Relaxed structures: C2/m CoGe(100) on Fd-3m C(110)

1 cell of CoGe(100) on 2 of C(110), with [010] along [001]; the film is strained by +3.5% and −3.9% in the plane and +0.7% along its normal. The learned potential PET-MAD placed the film on the substrate, for up to three pairs of terminations. DFT then relaxed up to 6 Å on each side of the interface, with the rest of the substrate held and the rest of the film rigid, and the same atoms of each slab alone.

The interface (44 C, 12 Co, 12 Ge and 4 H atoms), relaxed in r2SCAN+rVV10:
72
Lattice="0 3.5588 0 -5.0329 0 0 0 0 44.8" pbc="T T F"
H -2.518 1.197 7.03
H -0.001 1.197 7.03
H -3.775 3.25 7.031
H -1.259 3.25 7.031
C -2.517 1.797 7.942
C 0 1.797 7.942
C -3.775 2.65 7.942
C -1.258 2.65 7.942
C -3.775 0.003 9.17
C -1.259 0.003 9.17
C -2.517 0.886 9.171
C 0 0.886 9.171
C -2.516 1.778 10.427
C 0 1.778 10.427
C -3.775 2.669 10.426
C -1.259 2.669 10.426
C -3.775 0 11.681
C -1.258 0 11.681
C -2.517 0.89 11.681
C 0 0.89 11.681
C -2.517 1.779 12.939
C 0 1.779 12.939
C -3.775 2.669 12.939
C -1.258 2.669 12.939
C -3.775 0 14.197
C -1.258 0 14.197
C -2.517 0.89 14.197
C 0 0.89 14.197
C -2.517 1.779 15.456
C 0 1.779 15.456
C -3.775 2.669 15.456
C -1.258 2.669 15.456
C -3.775 0 16.714
C -1.258 0 16.714
C -2.517 0.89 16.714
C 0 0.89 16.714
C -2.517 1.78 17.972
C 0 1.779 17.974
C -3.777 2.667 17.971
C -1.256 2.667 17.972
C -3.769 0.005 19.239
C -1.266 0.007 19.242
C -5.032 0.897 19.241
C -2.517 0.874 19.22
C -2.523 1.754 20.487
C -0.001 1.837 20.497
C -3.735 2.648 20.473
C -1.298 2.644 20.471
Co -2.549 0.219 21.919
Ge -0.004 0.62 22.107
Co -0.974 2.337 23.51
Ge -3.381 2.235 23.604
Ge -0.916 0.538 24.98
Co -4.661 2.306 25.693
Co -2.167 2.31 25.737
Ge -3.405 0.527 26.521
Ge -0.905 2.308 27.805
Co -3.419 2.308 27.988
Co -1.857 0.525 29.192
Ge -4.37 0.522 29.377
Ge -1.893 2.308 30.659
Co -3.135 0.527 31.461
Co -0.619 0.527 31.459
Ge -4.378 2.305 32.261
Ge -1.899 0.524 33.538
Co -4.417 0.524 33.727
Co -2.86 2.304 34.884
Ge -0.331 2.305 35.083
Ge -2.891 0.525 36.435
Co -1.579 2.305 37.084
Co -4.142 2.305 37.164
Ge -0.368 0.525 37.801

The slab of Fd-3m C(110) alone (44 C and 4 H atoms), relaxed in r2SCAN+rVV10:
48
Lattice="0 3.5588 0 -5.0329 0 0 0 0 26.88" pbc="T T F"
H -2.518 1.197 6.795
H -0.001 1.197 6.795
H -3.775 3.25 6.795
H -1.259 3.25 6.795
C -2.517 1.797 7.706
C 0 1.797 7.706
C -3.775 2.65 7.706
C -1.258 2.65 7.706
C -3.775 0.003 8.934
C -1.259 0.003 8.934
C -2.517 0.886 8.935
C 0 0.886 8.935
C -2.516 1.778 10.191
C 0 1.778 10.191
C -3.775 2.669 10.19
C -1.259 2.669 10.19
C -3.775 0 11.445
C -1.258 0 11.445
C -2.517 0.89 11.445
C 0 0.89 11.445
C -2.517 1.779 12.703
C 0 1.779 12.703
C -3.775 2.669 12.703
C -1.258 2.669 12.703
C -3.775 0 13.961
C -1.258 0 13.961
C -2.517 0.89 13.961
C 0 0.89 13.961
C -2.517 1.779 15.22
C 0 1.779 15.22
C -3.775 2.669 15.22
C -1.258 2.669 15.22
C -3.775 0 16.478
C -1.258 0 16.478
C -2.517 0.89 16.478
C 0 0.89 16.478
C -2.516 1.782 17.731
C 0 1.782 17.731
C -3.775 2.666 17.731
C -1.258 2.666 17.731
C -3.775 0.036 19.024
C -1.258 0.035 19.024
C -2.516 0.855 19.024
C 0 0.855 19.024
C -2.516 1.885 20.082
C 0 1.885 20.082
C -3.775 2.562 20.078
C -1.258 2.562 20.079

The strained slab of C2/m CoGe(100) alone (12 Co and 12 Ge atoms), relaxed in r2SCAN+rVV10:
24
Lattice="0 3.5588 0 -5.0329 0 0 0 0 28.8" pbc="T T F"
Ge -4.876 0.495 6.61
Co -2.427 0.495 6.925
Co -0.899 2.274 7.828
Ge -3.416 2.274 8.041
Ge -0.938 0.495 9.329
Co -4.703 2.274 10.12
Co -2.183 2.274 10.113
Ge -3.425 0.495 10.913
Ge -0.923 2.274 12.203
Co -3.437 2.274 12.386
Co -1.875 0.491 13.591
Ge -4.388 0.488 13.775
Ge -1.911 2.275 15.057
Co -3.153 0.493 15.859
Co -0.637 0.494 15.857
Ge -4.396 2.272 16.66
Ge -1.918 0.491 17.936
Co -4.435 0.491 18.125
Co -2.878 2.271 19.282
Ge -0.349 2.272 19.481
Ge -2.909 0.492 20.834
Co -1.597 2.271 21.482
Co -4.16 2.272 21.562
Ge -0.387 0.491 22.2

The interface (44 C, 12 Co, 12 Ge and 4 H atoms), relaxed in r2SCAN+rVV10:
72
Lattice="0 3.5588 0 -5.0329 0 0 0 0 44.8" pbc="T T F"
H -2.518 1.197 7.118
H -0.001 1.197 7.118
H -3.775 3.25 7.118
H -1.259 3.25 7.118
C -2.517 1.797 8.029
C 0 1.797 8.029
C -3.775 2.65 8.029
C -1.258 2.65 8.029
C -3.775 0.003 9.257
C -1.259 0.003 9.257
C -2.517 0.886 9.258
C 0 0.886 9.258
C -2.516 1.778 10.514
C 0 1.778 10.514
C -3.775 2.669 10.513
C -1.259 2.669 10.513
C -3.775 0 11.768
C -1.258 0 11.768
C -2.517 0.89 11.768
C 0 0.89 11.768
C -2.517 1.779 13.026
C 0 1.779 13.026
C -3.775 2.669 13.026
C -1.258 2.669 13.026
C -3.775 0 14.284
C -1.258 0 14.284
C -2.517 0.89 14.284
C 0 0.89 14.284
C -2.517 1.779 15.543
C 0 1.779 15.543
C -3.775 2.669 15.543
C -1.258 2.669 15.543
C -3.775 0 16.801
C -1.258 0 16.801
C -2.517 0.89 16.801
C 0 0.89 16.801
C -1.255 2.669 18.04
C -5.028 1.783 18.067
C -2.522 1.782 18.056
C -3.777 2.666 18.071
C -1.256 0.012 19.266
C -2.514 0.865 19.315
C -0.007 0.88 19.348
C -3.776 0.023 19.369
C -2.514 1.821 20.479
C -3.768 2.554 20.523
C -1.269 2.686 20.452
C -0.026 1.842 20.571
Ge -1.481 0.134 22.109
Co -2.913 1.904 22.42
Co -0.24 1.827 22.759
Ge -3.956 0.102 23.507
Ge -1.448 1.883 24.787
Co -3.886 1.883 24.95
Co -2.317 0.105 26.181
Ge -4.813 0.105 26.359
Ge -2.316 1.884 27.643
Co -3.558 0.103 28.446
Co -1.042 0.104 28.444
Ge -4.801 1.881 29.246
Ge -2.323 0.104 30.528
Co -4.837 0.104 30.711
Co -3.275 1.88 31.916
Ge -0.755 1.877 32.1
Ge -3.299 0.102 33.387
Co -4.538 1.882 34.185
Co -2.019 1.881 34.168
Ge -0.749 0.103 34.975
Ge -3.319 1.88 36.256
Co -0.804 1.882 36.468
Co -4.253 0.101 37.456
Ge -1.832 0.102 37.704

The strained slab of C2/m CoGe(100) alone (12 Co and 12 Ge atoms), relaxed in r2SCAN+rVV10:
24
Lattice="0 3.5588 0 -5.0329 0 0 0 0 28.8" pbc="T T F"
Ge -1.362 0.104 6.55
Co -2.633 1.883 7.183
Co -0.174 1.883 7.28
Ge -3.892 0.104 7.907
Ge -1.408 1.883 9.296
Co -3.887 1.883 9.424
Co -2.315 0.104 10.686
Ge -4.801 0.103 10.847
Ge -2.317 1.883 12.145
Co -3.559 0.102 12.947
Co -1.043 0.103 12.945
Ge -4.801 1.88 13.748
Ge -2.324 0.104 15.03
Co -4.837 0.104 15.213
Co -3.275 1.879 16.418
Ge -0.756 1.877 16.602
Ge -3.299 0.101 17.889
Co -4.538 1.881 18.686
Co -2.02 1.881 18.67
Ge -0.749 0.102 19.477
Ge -3.319 1.879 20.758
Co -0.804 1.881 20.97
Co -4.253 0.101 21.958
Ge -1.832 0.101 22.206
